Relaxed crystal structures

KLiTe (P4/nmm), relaxed in PBE:
{"group": "P4/nmm", "origin": 2, "cell": {"a": 4.85, "c": 7.769}, "sites": [["K", "2c", 0.25, 0.25, 0.3348], ["Li", "2a", 0.75, 0.25, 0], ["Te", "2c", 0.25, 0.25, 0.8021]]}

KAuTe (Cmcm), relaxed in PBE:
{"group": "Cmcm", "cell": {"a": 7.025, "b": 8.38, "c": 7.746}, "sites": [["K", "4c", 0, 0.6527, 0.25], ["Au", "4a", 0, 0, 0], ["Te", "4c", 0, 0.2097, 0.25]]}
